Relaxed crystal structures

In3TaS2 (R3m), relaxed in r2SCAN+rVV10:
{"group": "R3m", "cell": {"a": 3.31, "c": 42.209}, "sites": [["Ta", "3a", 0, 0, 0], ["S", "3a", 0, 0, 0.7034], ["S", "3a", 0, 0, 0.6299], ["In", "3a", 0, 0, 0.7681], ["In", "3a", 0, 0, 0.1665], ["In", "3a", 0, 0, 0.5653]]}

Li2B (R3m), relaxed in r2SCAN+rVV10:
{"group": "R3m", "cell": {"a": 3.025, "c": 32.931}, "sites": [["B", "3a", 0, 0, 0.3333], ["B", "3a", 0, 0, 0.6666], ["Li", "3a", 0, 0, 0.0441], ["Li", "3a", 0, 0, 0.7953], ["Li", "3a", 0, 0, 0.5379], ["Li", "3a", 0, 0, 0.9558]]}

Tl3TaS2 (R3m), relaxed in r2SCAN+rVV10:
{"group": "R3m", "cell": {"a": 3.345, "c": 44.474}, "sites": [["Ta", "3a", 0, 0, 0], ["S", "3a", 0, 0, 0.7012], ["S", "3a", 0, 0, 0.6321], ["Tl", "3a", 0, 0, 0.7659], ["Tl", "3a", 0, 0, 0.1665], ["Tl", "3a", 0, 0, 0.5674]]}

Tl3HfS2 (R3m), relaxed in r2SCAN+rVV10:
{"group": "R3m", "cell": {"a": 3.551, "c": 42.362}, "sites": [["Hf", "3a", 0, 0, 0], ["S", "3a", 0, 0, 0.7021], ["S", "3a", 0, 0, 0.298], ["Tl", "3a", 0, 0, 0.4361], ["Tl", "3a", 0, 0, 0.1659], ["Tl", "3a", 0, 0, 0.5628]]}

Tl2CdTaS2 (R3m), relaxed in r2SCAN+rVV10:
{"group": "R3m", "cell": {"a": 3.31, "c": 43.899}, "sites": [["Ta", "3a", 0, 0, 0], ["S", "3a", 0, 0, 0.7021], ["S", "3a", 0, 0, 0.6313], ["Tl", "3a", 0, 0, 0.7683], ["Cd", "3a", 0, 0, 0.1665], ["Tl", "3a", 0, 0, 0.5651]]}

Tl2InTaS2 (R3m), relaxed in r2SCAN+rVV10:
{"group": "R3m", "cell": {"a": 3.336, "c": 44.025}, "sites": [["Ta", "3a", 0, 0, 0], ["S", "3a", 0, 0, 0.7016], ["S", "3a", 0, 0, 0.6317], ["Tl", "3a", 0, 0, 0.7677], ["In", "3a", 0, 0, 0.1665], ["Tl", "3a", 0, 0, 0.5657]]}

Tl3TaSe2 (R3m), relaxed in r2SCAN+rVV10:
{"group": "R3m", "cell": {"a": 3.434, "c": 45.417}, "sites": [["Ta", "3a", 0, 0, 0], ["Se", "3a", 0, 0, 0.7031], ["Se", "3a", 0, 0, 0.6302], ["Tl", "3a", 0, 0, 0.7689], ["Tl", "3a", 0, 0, 0.1663], ["Tl", "3a", 0, 0, 0.5643]]}

Tl3TaS2 (R3m), relaxed in rev-vdW-DF2:
{"group": "R3m", "cell": {"a": 3.362, "c": 44.904}, "sites": [["Ta", "3a", 0, 0, 0], ["S", "3a", 0, 0, 0.701], ["S", "3a", 0, 0, 0.6323], ["Tl", "3a", 0, 0, 0.766], ["Tl", "3a", 0, 0, 0.1665], ["Tl", "3a", 0, 0, 0.5673]]}

Tl3TaS2 (P-6m2), relaxed in r2SCAN+rVV10:
{"group": "P-6m2", "cell": {"a": 3.349, "c": 14.764}, "sites": [["Tl", "1a", 0, 0, 0], ["Tl", "2h", "1/3", "2/3", 0.2011], ["Ta", "1b", 0, 0, 0.5], ["S", "2h", "1/3", "2/3", 0.3959]]}

Tl3TaS2 (P-6m2), relaxed in r2SCAN+rVV10:
{"group": "P-6m2", "cell": {"a": 3.349, "c": 29.686}, "sites": [["Tl", "1c", "1/3", "2/3", 0], ["S", "2h", "1/3", "2/3", 0.1013], ["Ta", "2g", 0, 0, 0.1532], ["S", "2h", "1/3", "2/3", 0.2049], ["Tl", "2h", "1/3", "2/3", 0.3024], ["Tl", "2g", 0, 0, 0.4037], ["Tl", "1d", "1/3", "2/3", 0.5]]}

Tl3TaS2 (P-6m2), relaxed in r2SCAN+rVV10:
{"group": "P-6m2", "cell": {"a": 3.352, "c": 29.135}, "sites": [["Tl", "1e", "2/3", "1/3", 0], ["S", "2h", "1/3", "2/3", 0.0932], ["Ta", "2g", 0, 0, 0.1465], ["S", "2h", "1/3", "2/3", 0.199], ["Tl", "2h", "1/3", "2/3", 0.2985], ["Tl", "2g", 0, 0, 0.4017], ["Tl", "1d", "1/3", "2/3", 0.5]]}
